Relaxed point defects in SrZrB2S6 (R-3)

Each is one defect in a periodic cell, named by the atoms that it adds and removes. Nearby atoms may have rearranged, and its site needn't be the most stable one. Unless it was free, the lattice is the bulk crystal's, which may come from another functional.

One S vacancy (B10S29Sr5Zr5, charge +2), loosely relaxed in r2SCAN:
49
Lattice="-6.1935 -3.5758 6.8265 -9.2903 5.3637 0 -6.1935 -7.1517 -6.8265" pbc="T T T"
S -8.55 -6.957 -4.88
S -11.053 -5.059 -4.913
S -14.363 -3.847 -4.939
S -8.163 -3.819 -4.794
B -9.243 -5.286 -4.749
S -11.376 -1.594 -4.339
Zr -5.839 -3.935 -3.708
Zr -18.517 -3.566 -3.361
Zr -12.547 -3.852 -3.192
B -10.418 -1.53 -2.71
B -3.206 -1.797 -2.058
S -6.961 -5.446 -1.973
B -12.383 -7.261 -1.89
S -10.585 -7.337 -1.86
S -10.429 -3.148 -1.94
B -15.48 -1.74 -1.931
S -9.805 -0.09 -1.881
S -16.544 -3.209 -1.778
S -4.325 -3.226 -1.799
S -13.683 -1.947 -1.825
S -13.157 -5.617 -1.588
Sr -9.472 5.127 -0.104
Sr -9.323 -5.334 -0.026
Sr -12.249 0.024 -0.02
Sr -15.666 -5.469 0.064
Sr -6.101 0.038 0.115
S -20.159 -3.638 1.58
S -7.951 -3.301 1.693
S -14.212 -3.462 1.836
S -14.716 0.167 1.763
S -11.042 2.076 1.823
B -6.159 -3.531 1.907
S -11.341 -2.168 1.855
S -5.082 -2.081 1.948
S -17.5 -2.048 1.944
S -8.538 0.167 1.872
S -11.631 -5.285 1.989
B -12.411 -3.628 1.976
B -9.246 1.83 1.967
B -18.403 -3.551 2.08
Zr -9.272 -1.816 3.346
Zr -15.31 -1.693 3.352
S -16.888 -0.2 4.718
S -10.111 -3.713 4.885
S -7.248 -1.572 4.914
S -10.569 -0.197 4.86
B -12.368 0.023 4.889
S -13.467 -1.436 5.06
S -13.077 1.681 5.072

One S vacancy (B10S29Sr5Zr5, charge -2), relaxed in r2SCAN:
49
Lattice="-6.1935 -3.5758 6.8265 -9.2903 5.3637 0 -6.1935 -7.1517 -6.8265" pbc="T T T"
Sr -6.154 -7.077 -6.723
S -8.243 -4.052 -5.364
B -9.395 -5.433 -5.064
S -11.201 -5.287 -5.112
S -8.594 -7.074 -4.98
S -14.338 -3.864 -4.868
S -5.02 -5.101 -4.79
S -11.692 -1.552 -4.849
Zr -18.538 -3.585 -3.396
Zr -12.134 -3.625 -3.401
Zr -6.993 -3.404 -3.161
S -9.754 -3.444 -2.35
B -8.616 -1.946 -2.308
B -12.349 -7.153 -1.967
S -16.421 -3.234 -1.954
S -10.536 -7.334 -1.864
B -3.339 -1.799 -1.854
B -15.378 -1.731 -1.896
S -9.494 -0.355 -1.926
S -13.065 -5.485 -1.797
S -13.56 -1.918 -1.835
S -7 -5.524 -1.67
S -4.62 -3.065 -1.688
S -10.837 3.132 -1.607
Sr -6.512 -0.545 -0.443
Sr -12.262 0.232 -0.152
Sr -15.565 -5.294 0.026
Sr -9.553 -5.312 0.117
S -11.311 -2.134 1.708
S -7.945 -3.379 1.808
S -14.291 -3.22 1.788
S -8.453 0.138 1.812
S -5.112 -2.069 1.89
B -6.126 -3.575 1.99
B -12.501 -3.52 1.957
S -14.644 0.162 2.004
B -9.173 1.811 1.982
S -10.998 1.943 1.968
S -11.887 -5.206 2.128
B -18.73 -3.489 2.091
S -17.632 -2.008 2.055
Zr -9.282 -1.766 3.329
Zr -15.524 -1.793 3.539
S -7.197 -1.497 4.837
S -10.055 -3.632 4.924
S -10.527 -0.147 4.886
B -12.337 0.009 4.893
S -13.41 -1.448 5.004
S -13.066 1.671 5.053

One S vacancy (B10S29Sr5Zr5, charge -1, atomic moments summing to 0.5 μB), relaxed in r2SCAN:
49
Lattice="-6.1935 -3.5758 6.8265 -9.2903 5.3637 0 -6.1935 -7.1517 -6.8265" pbc="T T T"
Sr -6.186 -7.047 -6.752
S -8.222 -4.056 -5.378
B -9.384 -5.43 -5.063
S -11.192 -5.259 -5.116
S -8.6 -7.07 -4.976
S -14.349 -3.844 -4.883
S -11.693 -1.548 -4.855
S -5.022 -5.102 -4.788
Zr -12.187 -3.609 -3.458
Zr -18.523 -3.598 -3.396
Zr -6.992 -3.446 -3.187
S -9.725 -3.461 -2.337
B -8.64 -1.946 -2.299
B -12.341 -7.137 -1.987
S -16.419 -3.234 -1.957
S -10.534 -7.35 -1.86
S -13.561 -1.915 -1.858
B -3.323 -1.801 -1.859
B -15.378 -1.728 -1.899
S -9.484 -0.361 -1.852
S -13.011 -5.448 -1.774
S -7 -5.526 -1.652
S -4.621 -3.053 -1.688
S -10.822 3.134 -1.618
Sr -6.482 -0.532 -0.403
Sr -12.298 0.233 -0.129
Sr -15.567 -5.307 0.002
Sr -9.58 -5.335 0.145
S -11.315 -2.143 1.692
S -7.937 -3.365 1.766
S -14.299 -3.231 1.788
S -5.097 -2.087 1.901
S -8.433 0.159 1.854
B -6.127 -3.582 1.999
B -12.506 -3.523 1.97
S -14.653 0.147 2.018
B -9.175 1.816 1.994
S -10.997 1.948 1.956
B -18.733 -3.482 2.103
S -17.638 -2.003 2.071
S -11.893 -5.203 2.17
Zr -9.293 -1.781 3.305
Zr -15.527 -1.806 3.521
S -7.207 -1.464 4.807
S -10.029 -3.627 4.943
S -10.534 -0.167 4.87
B -12.346 -0.007 4.877
S -13.42 -1.464 5.004
S -13.069 1.658 5.039

One Sr vacancy (B10S30Sr4Zr5, charge -2), loosely relaxed in r2SCAN:
49
Lattice="-6.1935 -3.5758 6.8265 -9.2903 5.3637 0 -6.1935 -7.1517 -6.8265" pbc="T T T"
S -11.109 -5.168 -4.965
S -4.921 -5.211 -4.985
S -14.452 -3.856 -4.973
S -8.53 -7.024 -4.946
S -8.276 -3.888 -4.883
B -9.293 -5.405 -4.83
S -11.628 -1.622 -4.847
Zr -6.152 -3.66 -3.456
Zr -12.487 -3.612 -3.45
B -12.412 -7.164 -1.955
B -9.275 -1.793 -1.975
B -3.069 -1.805 -1.994
S -10.601 -7.303 -1.908
S -10.365 -3.242 -1.885
S -7.475 -1.988 -1.872
B -15.496 -1.79 -1.939
S -10.004 -0.123 -1.889
S -13.141 -5.493 -1.789
S -6.957 -5.501 -1.833
S -16.543 -3.271 -1.85
S -4.147 -3.272 -1.847
S -13.691 -1.966 -1.843
Sr -6.14 0.031 -0.062
Sr -9.362 -5.359 -0.012
Sr -12.324 -0.007 0.002
Sr -15.543 -5.387 0.052
S -7.991 -3.4 1.833
S -17.532 -2.091 1.836
S -5.138 -2.092 1.833
S -14.724 0.138 1.826
S -8.54 0.128 1.787
S -11.671 -5.239 1.884
B -6.185 -3.573 1.927
S -14.204 -3.373 1.866
S -11.317 -2.119 1.877
B -9.265 1.801 1.945
S -11.076 1.94 1.893
B -18.609 -3.559 1.985
B -12.403 -3.571 1.968
Zr -9.191 -1.757 3.443
Zr -3.099 -1.789 3.404
Zr -15.53 -1.7 3.45
S -10.051 -3.741 4.842
B -12.384 0.046 4.817
S -13.4 -1.471 4.871
S -13.148 1.665 4.933
S -7.225 -1.507 4.964
S -16.758 -0.151 4.975
S -10.569 -0.196 4.954

One Sr vacancy (B10S30Sr4Zr5, charge -1, atomic moments summing to 0.7 μB), relaxed in r2SCAN:
49
Lattice="-6.1935 -3.5758 6.8265 -9.2903 5.3637 0 -6.1935 -7.1517 -6.8265" pbc="T T T"
S -8.526 -7.016 -4.951
S -11.126 -5.198 -4.962
S -4.932 -5.222 -4.982
S -14.48 -3.845 -4.959
S -8.272 -3.914 -4.858
S -11.639 -1.638 -4.865
B -9.317 -5.404 -4.821
Zr -6.122 -3.672 -3.438
Zr -12.476 -3.611 -3.448
B -12.389 -7.178 -1.964
B -9.278 -1.795 -2.003
B -3.058 -1.79 -1.989
S -10.575 -7.332 -1.896
S -16.53 -3.305 -1.885
S -10.371 -3.249 -1.92
S -7.482 -2.003 -1.894
B -15.498 -1.808 -1.946
S -10.004 -0.127 -1.92
S -13.116 -5.511 -1.809
S -6.956 -5.523 -1.839
S -4.143 -3.255 -1.844
S -13.692 -1.995 -1.845
Sr -6.188 0.015 -0.08
Sr -9.358 -5.337 -0.003
Sr -12.322 -0.028 -0.006
Sr -15.494 -5.376 0.07
S -7.988 -3.368 1.835
S -17.535 -2.108 1.834
S -8.563 0.147 1.803
S -14.724 0.16 1.829
S -11.673 -5.235 1.913
B -6.182 -3.554 1.935
S -14.197 -3.359 1.885
S -11.309 -2.112 1.913
S -5.15 -2.058 1.871
S -11.103 1.968 1.884
B -18.621 -3.573 1.98
B -12.401 -3.568 1.995
B -9.29 1.815 1.954
Zr -9.203 -1.753 3.441
Zr -3.097 -1.787 3.405
Zr -15.557 -1.691 3.429
S -13.407 -1.446 4.848
B -12.362 0.043 4.81
S -10.04 -3.725 4.858
S -13.153 1.656 4.939
S -7.198 -1.519 4.95
S -10.553 -0.164 4.952
S -16.747 -0.14 4.972

One Zr vacancy (B10S30Sr5Zr4, charge -4), relaxed in r2SCAN:
49
Lattice="-6.1935 -3.5758 6.8265 -9.2903 5.3637 0 -6.1935 -7.1517 -6.8265" pbc="T T T"
S -4.988 -5.306 -5.16
S -8.471 -6.944 -5.107
S -11.137 -5.303 -4.99
B -9.308 -5.331 -4.992
S -8.342 -3.793 -5.047
S -11.844 -1.94 -5.028
S -14.483 -3.944 -4.723
Zr -6.102 -3.551 -3.663
Zr -9.376 -8.779 -3.515
Zr -12.295 -3.744 -3.31
S -6.94 -5.527 -2.22
B -15.416 -1.764 -2.189
S -16.479 -3.215 -2.104
S -4.275 -3.331 -1.966
S -13.618 -1.937 -1.974
S -7.427 -2.216 -1.923
B -3.235 -1.805 -1.85
B -12.363 -7.189 -1.835
S -10.534 -7.218 -1.838
S -10.326 -3.414 -1.767
B -9.232 -1.921 -1.753
S -13.203 -5.577 -1.719
S -10.808 3.289 -1.737
S -9.717 -0.286 -1.331
Sr -9.109 4.971 -0.151
Sr -6.721 0.034 -0.126
Sr -12.387 -0.007 0.003
Sr -8.763 -5.403 0.126
Sr -15.661 -4.98 0.149
S -15.056 0.281 1.336
S -17.4 -2.567 1.466
S -11.395 -5.21 1.743
B -18.651 -3.771 1.71
S -13.96 -3.287 1.722
B -12.243 -3.564 1.847
B -6.248 -3.447 1.753
S -5.153 -1.954 1.767
S -8.054 -3.146 1.916
S -11.205 -2.038 1.97
S -11.153 1.934 1.969
S -8.542 0.159 2.22
B -9.355 1.76 2.188
Zr -9.374 -1.819 3.666
S -7.134 -1.577 5.049
S -12.926 1.932 5.026
S -10.28 -3.736 5.084
B -12.314 0.186 5.113
S -10.492 -0.063 5.156
S -13.566 -1.016 5.361

One Zr vacancy (B10S30Sr5Zr4, charge -3, atomic moments summing to 0.6 μB), relaxed in r2SCAN:
49
Lattice="-6.1935 -3.5758 6.8265 -9.2903 5.3637 0 -6.1935 -7.1517 -6.8265" pbc="T T T"
S -8.459 -6.94 -5.115
S -4.953 -5.327 -5.147
S -8.323 -3.788 -5.06
S -11.123 -5.301 -4.989
B -9.297 -5.331 -4.999
S -11.804 -1.95 -5.008
S -14.461 -3.935 -4.711
Zr -6.126 -3.597 -3.67
Zr -12.26 -3.755 -3.3
S -6.889 -5.539 -2.191
B -15.407 -1.802 -2.171
S -16.504 -3.223 -2.119
S -4.248 -3.298 -1.924
S -7.398 -2.206 -1.925
S -13.618 -2.003 -1.895
B -3.302 -1.72 -1.929
B -12.374 -7.191 -1.827
S -10.548 -7.221 -1.838
S -10.293 -3.432 -1.761
B -9.216 -1.93 -1.753
S -13.21 -5.581 -1.712
S -9.715 -0.289 -1.357
Sr -6.741 0.054 -0.124
Sr -9.131 4.928 -0.14
Sr -12.386 -0.014 0.009
Sr -8.743 -5.426 0.131
Sr -15.64 -4.937 0.143
S -15.059 0.285 1.361
S -17.36 -2.581 1.481
B -18.612 -3.785 1.726
S -11.336 -5.262 1.751
B -6.262 -3.436 1.753
S -5.184 -1.936 1.761
B -12.182 -3.645 1.924
S -8.08 -3.162 1.924
S -11.222 -2.075 1.93
S -11.152 1.999 1.885
S -13.92 -3.424 2.003
S -8.59 0.17 2.195
B -9.365 1.796 2.167
Zr -3.217 -1.615 3.294
Zr -9.353 -1.768 3.667
S -17.046 -0.138 4.793
S -12.967 1.943 5.003
S -10.338 -3.681 5.079
S -7.155 -1.582 5.064
S -10.529 -0.046 5.149
B -12.354 0.202 5.1
S -13.608 -1.001 5.345

One B vacancy (B9S30Sr5Zr5, charge -3), loosely relaxed in r2SCAN:
49
Lattice="-6.1935 -3.5758 6.8265 -9.2903 5.3637 0 -6.1935 -7.1517 -6.8265" pbc="T T T"
Sr -6.171 -7.092 -6.745
S -8.147 -3.942 -5.098
S -8.583 -7.056 -5.007
S -11.663 -1.668 -5.042
B -9.276 -5.378 -4.927
S -4.886 -5.156 -4.916
S -11.057 -5.128 -4.944
S -14.425 -3.883 -4.944
Zr -6.332 -3.651 -3.276
Zr -18.407 -3.631 -3.29
Zr -12.394 -3.433 -3.267
B -12.398 -7.184 -2.016
S -10.089 -3.333 -2.033
S -4.111 -3.202 -1.963
B -3.065 -1.741 -1.997
S -10.604 -7.384 -1.883
S -13.127 -5.537 -1.916
B -9.235 -1.747 -1.942
S -7.429 -1.687 -1.949
S -16.7 -3.351 -1.777
S -10.136 -0.154 -1.798
S -6.833 -5.27 -1.721
S -13.462 -2.102 -1.732
Sr -9.229 -5.445 -0.056
Sr -15.444 -5.305 -0.037
Sr -12.643 0.048 -0.029
Sr -6.064 -0.005 0.122
S -11.644 -5.179 1.819
S -8.072 -3.385 1.842
S -11.363 -2.022 1.833
S -11.09 1.951 1.787
B -12.369 -3.551 1.917
S -14.194 -3.342 1.872
S -5.137 -2.2 1.87
S -17.51 -2.117 1.931
S -14.864 0.083 1.943
S -8.513 0.149 1.875
B -9.282 1.806 1.931
B -18.585 -3.59 1.97
B -6.259 -3.593 1.971
Zr -9.34 -1.75 3.374
Zr -15.505 -1.86 3.495
S -13.323 1.524 4.82
S -10.03 -3.669 4.928
S -7.274 -1.506 4.902
S -10.629 -0.165 4.943
B -12.454 -0.043 4.869
S -13.434 -1.572 5.007
S -16.746 -0.116 4.973

One B vacancy (B9S30Sr5Zr5, charge -2, atomic moments summing to 0.7 μB), loosely relaxed in r2SCAN:
49
Lattice="-6.1935 -3.5758 6.8265 -9.2903 5.3637 0 -6.1935 -7.1517 -6.8265" pbc="T T T"
S -14.433 -3.941 -5.085
S -8.51 -7.029 -5
S -11.078 -5.221 -4.959
S -11.627 -1.638 -4.975
B -9.282 -5.382 -4.867
S -8.216 -3.907 -4.922
S -4.895 -5.167 -4.817
Zr -18.298 -3.645 -3.416
Zr -12.449 -3.545 -3.398
Zr -6.31 -3.621 -3.18
B -12.273 -7.247 -2.032
S -7.593 -1.66 -2.013
B -3.052 -1.719 -1.956
S -10.476 -7.445 -1.885
S -13.02 -5.602 -1.927
S -16.468 -3.377 -1.888
S -10.371 -3.197 -1.873
S -13.979 -2.439 -1.928
B -9.395 -1.66 -1.938
S -4.137 -3.157 -1.816
S -10.258 -0.059 -1.785
S -6.843 -5.206 -1.564
Sr -12.898 -0.271 -0.2
Sr -9.339 -5.366 -0.008
Sr -21.57 -5.266 0.034
Sr -15.342 -5.341 -0.008
Sr -6.113 -0.074 0.04
S -11.129 1.89 1.675
S -7.989 -3.349 1.813
S -14.187 -3.247 1.823
S -11.324 -2.022 1.806
S -8.52 0.124 1.83
B -9.32 1.76 1.832
S -11.688 -5.172 1.892
B -12.368 -3.516 1.936
S -17.521 -2.076 1.926
B -18.581 -3.56 2.012
B -6.181 -3.528 2.019
S -5.096 -2.103 1.95
S -14.756 0.165 2.053
Zr -9.292 -1.761 3.352
Zr -15.498 -1.803 3.497
S -10.018 -3.649 4.926
S -7.19 -1.537 4.866
B -12.353 -0.029 4.869
S -13.12 1.603 4.898
S -13.393 -1.524 4.976
S -10.537 -0.188 4.962
S -16.732 -0.075 4.968

One interstitial S atom (B10S31Sr5Zr5, charge -2), loosely relaxed in r2SCAN:
51
Lattice="-6.1935 -3.5758 6.8265 -9.2903 5.3637 0 -6.1935 -7.1517 -6.8265" pbc="T T T"
S -4.951 -5.25 -5.017
S -8.292 -3.994 -5.036
S -11.727 -1.795 -5.003
S -11.126 -5.329 -4.877
S -14.476 -3.978 -4.918
B -9.308 -5.475 -4.799
S -8.455 -7.067 -4.702
Zr -6.205 -3.56 -3.5
Zr -12.429 -3.669 -3.387
Zr -18.559 -3.655 -3.214
S -7.551 -1.841 -2.224
B -9.358 -1.731 -2.216
S -10.151 -0.116 -2.175
S -4.311 -3.174 -1.954
B -3.026 -1.737 -2.044
B -12.351 -7.227 -1.948
S -6.963 -5.459 -1.874
S -10.349 -3.242 -1.936
S -13.634 -1.901 -1.884
B -15.442 -1.719 -1.934
S -13.155 -5.587 -1.848
S -16.454 -3.233 -1.807
S -10.559 -7.348 -1.698
S -3.713 -0.072 -1.406
S -10.705 2.914 -1.209
Sr -12.26 0.2 -0.067
Sr -15.509 -5.412 0.037
Sr -6.392 -0.071 -0.02
Sr -0.129 -0.064 0.03
Sr -9.279 -5.201 0.135
S -7.675 -2.785 1.075
S -17.54 -2.28 1.628
S -11.902 -5.244 1.667
B -6.04 -3.336 1.656
S -14.301 -3.21 1.803
S -11.303 -2.154 1.823
S -4.872 -1.965 1.818
S -14.736 0.295 1.759
B -18.636 -3.703 1.862
B -12.53 -3.518 1.865
S -8.554 0.055 2.07
B -9.305 1.674 2.162
S -11.111 1.823 2.191
S -8.571 -4.786 3.087
Zr -9.215 -2.252 3.377
Zr -15.798 -1.383 3.385
S -7.134 -1.601 4.812
S -13.516 -1.544 4.764
B -12.368 -0.141 4.873
S -10.581 -0.386 4.974
S -13.084 1.556 5.118

One interstitial S atom (B10S31Sr5Zr5, charge -1, atomic moments summing to 0.7 μB), loosely relaxed in r2SCAN:
51
Lattice="-6.1935 -3.5758 6.8265 -9.2903 5.3637 0 -6.1935 -7.1517 -6.8265" pbc="T T T"
Sr -15.403 -1.825 -6.788
S -4.93 -5.175 -4.99
S -14.413 -4.059 -4.981
S -8.268 -3.933 -5.017
S -11.748 -1.778 -5.013
S -11.083 -5.294 -4.883
S -8.434 -7.043 -4.844
B -9.266 -5.434 -4.839
Zr -12.406 -3.679 -3.397
Zr -18.544 -3.632 -3.373
Zr -6.233 -3.557 -3.443
S -7.536 -1.841 -2.087
B -9.342 -1.707 -2.139
S -10.125 -0.078 -2.101
B -12.367 -7.245 -1.965
B -15.487 -1.753 -1.988
B -3.134 -1.753 -1.958
S -6.995 -5.489 -1.879
S -16.493 -3.268 -1.9
S -4.281 -3.254 -1.933
S -10.361 -3.208 -1.905
S -13.682 -1.948 -1.935
S -10.562 -7.392 -1.824
S -13.124 -5.588 -1.823
S -3.86 -0.099 -1.412
S -10.705 3.045 -1.239
Sr -12.332 0.028 -0.08
Sr -15.533 -5.362 0.016
Sr -9.364 -5.334 0.043
Sr -6.481 0.094 0.022
S -7.815 -2.948 1.189
B -6.093 -3.384 1.65
S -17.499 -2.268 1.635
S -4.978 -1.971 1.729
S -14.742 0.27 1.745
S -11.799 -5.194 1.812
S -14.273 -3.233 1.832
B -18.62 -3.67 1.879
B -12.493 -3.494 1.946
S -11.303 -2.108 1.895
S -11.101 1.84 1.993
S -8.544 0.014 2.149
B -9.297 1.633 2.105
S -8.383 -4.784 3.268
Zr -15.722 -1.44 3.37
Zr -9.249 -2.229 3.472
S -13.516 -1.493 4.763
B -12.351 -0.094 4.822
S -7.171 -1.609 4.886
S -10.574 -0.345 4.979
S -13.059 1.602 4.982

One interstitial Sr atom (B10S30Sr6Zr5, charge +2), relaxed in r2SCAN:
51
Lattice="-6.1935 -3.5758 6.8265 -9.2903 5.3637 0 -6.1935 -7.1517 -6.8265" pbc="T T T"
S -8.432 -6.832 -4.998
S -14.322 -4.03 -4.952
S -11.04 -5.096 -4.94
S -11.747 -1.675 -4.908
B -9.243 -5.224 -4.799
S -5.016 -5.37 -4.633
S -8.345 -3.628 -4.641
Zr -12.387 -3.575 -3.362
Zr -6.204 -3.516 -3.001
B -12.354 -7.196 -2.371
S -10.544 -7.172 -2.086
S -13.288 -5.648 -2.074
S -16.534 -3.28 -2.099
B -15.432 -1.867 -1.976
S -10.052 -0.125 -1.972
B -9.361 -1.788 -1.863
B -3.097 -1.755 -1.938
S -6.861 -5.569 -1.789
S -10.426 -3.253 -1.74
S -4.141 -3.224 -1.661
S -13.667 -2.109 -1.699
S -7.57 -2.024 -1.536
Sr -9.232 4.95 -0.076
Sr -15.79 -5.158 -0.025
Sr -12.279 -0.086 0.027
Sr -6.214 0.215 0.005
Sr -9.049 -5.158 0.07
Sr -12.41 -7.23 0.32
S -5.099 -2.08 1.705
S -11.059 2.092 1.669
S -17.596 -2.172 1.771
S -8.667 0.039 1.757
S -14.754 0.131 1.755
S -14.138 -3.559 1.914
B -6.149 -3.553 1.927
S -11.331 -2.178 1.929
B -9.292 1.731 1.901
B -18.684 -3.604 2.034
S -7.948 -3.362 2.019
S -11.419 -5.259 2.146
B -12.338 -3.669 2.054
Zr -3.088 -1.725 3.205
Zr -15.484 -1.813 3.28
Zr -9.335 -1.777 3.447
S -7.058 -1.608 4.741
S -16.796 -0.195 4.736
B -12.401 0.089 4.785
S -13.108 1.763 4.847
S -13.507 -1.356 4.873
S -10.595 -0.142 4.955
S -9.983 -3.671 5.066

One interstitial Sr atom (B10S30Sr6Zr5, charge +1, atomic moments summing to 0.6 μB), relaxed in r2SCAN:
51
Lattice="-6.1935 -3.5758 6.8265 -9.2903 5.3637 0 -6.1935 -7.1517 -6.8265" pbc="T T T"
S -8.428 -6.848 -5.03
S -11.036 -5.114 -4.952
S -14.32 -4.005 -4.986
B -9.241 -5.241 -4.817
S -11.721 -1.7 -4.846
S -5.001 -5.382 -4.653
S -8.345 -3.647 -4.643
Zr -12.416 -3.653 -3.33
Zr -6.185 -3.529 -3.042
B -12.368 -7.181 -2.333
S -10.549 -7.152 -2.077
S -16.522 -3.291 -2.086
S -13.31 -5.634 -2.013
B -15.429 -1.869 -1.965
S -10.041 -0.113 -1.964
B -9.345 -1.781 -1.878
B -3.105 -1.758 -1.944
S -6.864 -5.572 -1.797
S -10.42 -3.235 -1.742
S -4.136 -3.233 -1.657
S -13.66 -2.089 -1.706
S -7.551 -2.014 -1.586
Sr -9.253 4.961 -0.102
Sr -15.798 -5.185 -0.004
Sr -9.075 -5.179 0.043
Sr -6.223 0.203 0.009
Sr -12.257 -0.091 0.054
Sr -12.405 -7.208 0.303
S -17.588 -2.196 1.747
S -5.11 -2.077 1.715
S -11.066 2.093 1.711
S -14.761 0.14 1.754
S -8.663 0.061 1.757
S -14.129 -3.553 1.894
B -6.169 -3.545 1.911
B -9.296 1.756 1.896
B -18.664 -3.64 2.033
S -7.969 -3.349 1.954
S -11.333 -2.156 1.98
S -11.41 -5.246 2.146
B -12.323 -3.651 2.056
Zr -3.114 -1.675 3.242
Zr -15.479 -1.824 3.26
Zr -9.266 -1.754 3.47
S -16.805 -0.191 4.704
S -7.067 -1.61 4.776
B -12.412 0.088 4.785
S -13.517 -1.362 4.874
S -13.119 1.757 4.853
S -10.611 -0.15 4.962
S -9.992 -3.675 5.062

One interstitial Zr atom (B10S30Sr5Zr6, charge +4), loosely relaxed in r2SCAN:
51
Lattice="-6.1935 -3.5758 6.8265 -9.2903 5.3637 0 -6.1935 -7.1517 -6.8265" pbc="T T T"
S -8.556 -7.024 -5.192
S -8.153 -3.884 -5.013
S -14.455 -3.831 -4.974
S -11.68 -1.627 -5.021
B -9.244 -5.361 -4.939
S -11.036 -5.112 -4.929
S -4.932 -5.168 -4.698
Zr -12.429 -3.578 -3.453
Zr -6.39 -3.611 -3.297
S -10.691 -7.571 -2.25
B -12.442 -7.213 -2.078
S -10.29 -3.147 -2.105
S -16.643 -3.244 -1.95
B -15.523 -1.81 -1.963
S -4.029 -3.293 -1.947
B -9.243 -1.708 -1.901
S -12.943 -5.49 -1.757
S -13.729 -2.043 -1.849
S -7.434 -1.862 -1.767
S -6.92 -5.488 -1.697
S -10.563 3.409 -1.685
S -10.083 -0.101 -1.604
B -3.11 -1.813 -1.536
Sr -9.744 -5.494 -0.587
Sr -15.466 -5.32 -0.081
Sr -21.429 -5.169 0.008
Sr -5.989 0.088 0.033
Sr -12.829 -0.069 0.172
S -8.19 -3.199 1.581
S -5.111 -2.323 1.577
S -11.052 1.87 1.647
S -8.395 0.202 1.849
S -14.009 -3.563 1.907
B -6.378 -3.525 1.869
S -17.493 -2.153 1.869
B -9.252 1.813 1.868
S -11.335 -2.021 1.954
S -11.296 -5.228 2.066
B -18.645 -3.607 2.057
B -12.174 -3.593 2.053
S -15.334 0.064 2.156
Zr -8.637 -5.265 2.937
Zr -12.248 3.51 3.155
Zr -9.285 -1.488 3.408
Zr -15.3 -2.185 3.565
S -13.243 1.613 4.614
S -9.988 -3.779 4.788
B -12.446 0.026 4.751
S -13.447 -1.479 5.01
S -7.384 -1.466 5.005
S -10.65 -0.156 4.987

One interstitial Zr atom (B10S30Sr5Zr6, charge +3, atomic moments summing to 0.6 μB), loosely relaxed in r2SCAN:
51
Lattice="-6.1935 -3.5758 6.8265 -9.2903 5.3637 0 -6.1935 -7.1517 -6.8265" pbc="T T T"
S -8.548 -7.01 -5.156
S -11.036 -5.106 -4.955
S -8.158 -3.865 -4.988
S -14.431 -3.85 -4.985
S -11.662 -1.618 -4.997
B -9.239 -5.344 -4.93
S -4.932 -5.164 -4.767
Zr -12.41 -3.574 -3.447
Zr -6.339 -3.609 -3.293
S -10.662 -7.526 -2.237
B -12.424 -7.204 -2.081
S -16.621 -3.273 -1.97
S -10.303 -3.185 -2.046
B -15.52 -1.826 -1.978
S -4.093 -3.301 -1.889
S -13.723 -2.038 -1.854
B -9.259 -1.731 -1.895
S -12.96 -5.491 -1.771
S -7.452 -1.88 -1.782
S -6.932 -5.512 -1.735
B -3.09 -1.831 -1.57
S -10.1 -0.128 -1.602
S -10.546 3.31 -1.632
Sr -9.688 -5.52 -0.498
Sr -15.462 -5.321 -0.066
Sr -21.477 -5.216 -0.008
Sr -6.001 0.087 -0.004
Sr -12.837 -0.052 0.18
S -8.175 -3.182 1.56
S -5.098 -2.287 1.582
S -11.034 1.865 1.677
B -6.37 -3.508 1.832
S -17.513 -2.129 1.809
S -14.067 -3.518 1.925
S -11.35 -2.026 1.923
S -8.38 0.184 1.879
B -9.23 1.79 1.889
B -18.636 -3.584 2.015
S -11.354 -5.212 2.068
B -12.232 -3.58 2.051
S -15.312 0.098 2.127
Zr -8.634 -5.218 3.001
Zr -12.271 3.501 3.161
Zr -9.298 -1.569 3.402
Zr -15.394 -2.121 3.582
S -13.243 1.62 4.642
B -12.436 0.026 4.74
S -9.923 -3.743 4.827
S -13.421 -1.495 4.944
S -7.354 -1.467 4.979
S -10.635 -0.132 4.951

One interstitial B atom (B11S30Sr5Zr5, charge +3), loosely relaxed in r2SCAN:
51
Lattice="-6.1935 -3.5758 6.8265 -9.2903 5.3637 0 -6.1935 -7.1517 -6.8265" pbc="T T T"
S -10.764 -5.374 -5.899
S -8.439 -7.013 -5.352
B -9.065 -5.244 -5.199
S -14.273 -3.851 -4.967
S -8.166 -3.76 -5.042
S -4.851 -5.299 -4.872
S -11.564 -1.773 -4.739
Zr -6.074 -3.63 -3.405
Zr -12.742 -3.293 -3.018
S -7.192 -5.52 -2.091
S -16.614 -3.298 -2.056
S -7.649 -2.155 -2.094
S -10.564 -7.201 -2.036
B -12.381 -7.13 -2.021
B -9.434 -1.868 -1.993
S -13.203 -5.51 -1.923
B -15.701 -1.759 -1.948
S -10.534 -3.304 -1.79
S -4.148 -3.342 -1.746
B -3.046 -1.922 -1.704
S -9.996 -0.15 -1.737
S -3.898 -0.207 -1.456
S -13.932 -1.901 -1.441
Sr -6.764 -0.308 -0.156
Sr -21.358 -5.367 -0.091
Sr -15.527 -5.135 0.036
Sr -9.256 -5.389 0.056
Sr -12.309 -0.011 0.228
B -3.591 0.415 0.225
S -5.161 -2.091 1.724
S -11.052 2.168 1.8
B -6.253 -3.556 1.93
S -8.052 -3.278 1.861
S -17.463 -2.234 1.864
S -14.866 0.13 1.875
S -11.519 -5.221 2.024
S -14.124 -3.424 2.025
S -8.593 0.267 1.986
B -9.28 1.96 2.007
B -18.522 -3.699 2.058
B -12.321 -3.602 2.136
S -11.303 -2.109 2.112
Zr -15.488 -1.834 3.441
Zr -3.257 -1.838 3.37
Zr -9.206 -1.605 3.434
S -13.161 1.58 4.69
B -12.322 -0.046 4.77
S -10.525 -0.047 4.918
S -13.389 -1.48 4.958
S -7.173 -1.505 4.963
S -16.76 -0.169 5.055
